Relaxed structures: ZnTe/MgSe0.75Te0.25 on Zn0.5625Cd0.4375Se(001)

Each layer is strained to the substrate's lattice, and an alloy is one quasirandom cell.

Bulk MgSe0.75Te0.25, strained in its (001) plane (16 Mg, 12 Se and 4 Te atoms), relaxed in r2SCAN+rVV10:
32
Lattice="8.276 0 0 0 8.276 0 0 0 12.6465" pbc="T T T"
Mg 0.118 4.133 0.703
Mg 4.017 4.137 0.71
Mg 0.017 0.014 0.793
Mg 4.128 8.275 0.822
Se 2.056 0.023 2.34
Se 6.226 0.032 2.328
Se 2.058 4.114 2.344
Te 6.213 4.108 2.337
Mg 1.958 6.208 3.804
Mg 2.066 2.067 3.897
Mg 6.321 6.32 3.926
Mg 6.207 1.957 4.041
Se 0.052 2.058 5.497
Se 4.084 2.053 5.491
Se 0.048 6.217 5.503
Te 4.094 6.221 5.498
Mg 0.117 0.001 7.032
Mg 0.111 4.136 7.026
Mg 4.02 0.112 7.147
Mg 4.029 4.025 7.117
Se 2.037 0.009 8.727
Te 6.235 0.013 8.732
Se 2.045 4.125 8.722
Te 6.231 4.126 8.73
Mg 2.068 6.211 10.245
Mg 2.062 2.062 10.253
Mg 6.212 2.07 10.522
Mg 6.206 6.207 10.496
Se 0.079 2.048 11.888
Se 4.06 2.038 11.892
Se 0.072 6.234 11.89
Se 4.065 6.235 11.89

A superlattice of the two layers (24 Mg, 18 Se, 30 Te and 24 Zn atoms), relaxed in r2SCAN:
96
Lattice="8.276 0 0 0 8.276 0 0 0 38.0078" pbc="T T T"
Zn 0.024 0.013 0.728
Zn -0.001 4.126 0.695
Zn 4.114 0.091 0.804
Zn 4.144 4.046 0.771
Te 6.227 0.018 2.329
Te 2.051 4.12 2.323
Te 6.229 4.118 2.324
Te 2.048 0.02 2.371
Zn 6.233 2.067 3.938
Zn 2.066 6.193 3.91
Zn 6.21 6.205 3.897
Zn 2.043 2.086 3.952
Te 4.141 2.072 5.505
Te 4.141 6.204 5.493
Te 8.273 6.204 5.502
Te 8.272 2.072 5.552
Zn 4.14 4.141 7.095
Zn 8.272 4.155 7.115
Zn 4.139 8.273 7.092
Zn 8.275 8.26 7.112
Te 2.073 4.142 8.69
Te 6.201 4.142 8.692
Te 2.073 8.273 8.692
Te 6.202 8.273 8.694
Zn 2.07 2.071 10.281
Zn 6.206 2.073 10.28
Zn 2.071 6.206 10.285
Zn 6.205 6.205 10.284
Te 4.14 2.076 11.871
Te 8.274 2.076 11.871
Te 4.14 6.202 11.87
Te 8.274 6.202 11.871
Zn 4.15 8.274 13.448
Zn 8.264 0 13.452
Zn 0.004 4.139 13.476
Zn 4.135 4.142 13.471
Te 2.073 8.271 15.015
Te 2.073 4.142 15.068
Te 6.204 4.143 15.061
Te 6.204 8.271 15.052
Zn 2.087 2.041 16.62
Zn 6.19 2.068 16.638
Zn 2.072 6.234 16.638
Zn 6.205 6.209 16.658
Te 0.009 2.038 18.186
Te 4.13 2.034 18.237
Te 0.009 6.242 18.235
Te 4.129 6.241 18.244
Mg 0.106 4.113 19.939
Mg 4.03 4.135 19.974
Mg 4.155 0.002 20.098
Mg 8.26 0.032 20.056
Se 2.05 0.029 21.568
Se 6.228 0.036 21.626
Se 2.051 4.105 21.578
Te 6.223 4.104 21.603
Mg 1.963 6.208 23.03
Mg 2.064 2.063 23.142
Mg 6.324 6.31 23.196
Mg 6.21 1.968 23.318
Se 0.061 2.055 24.747
Se 4.076 2.057 24.74
Se 0.065 6.217 24.742
Te 4.085 6.216 24.738
Mg 0.111 4.137 26.259
Mg 0.124 8.273 26.273
Mg 4.02 0.108 26.381
Mg 4.028 4.027 26.366
Se 2.041 0.011 27.956
Te 6.237 0.008 27.955
Se 2.04 4.125 27.957
Te 6.234 4.131 27.959
Mg 2.055 2.056 29.482
Mg 2.068 6.218 29.467
Mg 6.209 2.068 29.734
Mg 6.206 6.209 29.726
Se 0.074 2.044 31.098
Se 4.057 2.04 31.104
Se 0.078 6.236 31.107
Se 4.059 6.235 31.106
Mg 0.132 4.127 32.551
Mg 4 4.137 32.568
Mg 0.032 0.018 32.654
Mg 4.105 0 32.678
Se 6.221 0.033 34.148
Se 2.053 0.026 34.212
Se 2.055 4.108 34.213
Te 6.215 4.108 34.159
Mg 1.95 6.206 35.662
Mg 6.334 6.323 35.734
Mg 2.067 2.065 35.778
Mg 6.203 1.958 35.854
Se 0.016 2.052 37.325
Se 4.117 2.053 37.332
Se 0.023 6.225 37.344
Te 4.124 6.222 37.319
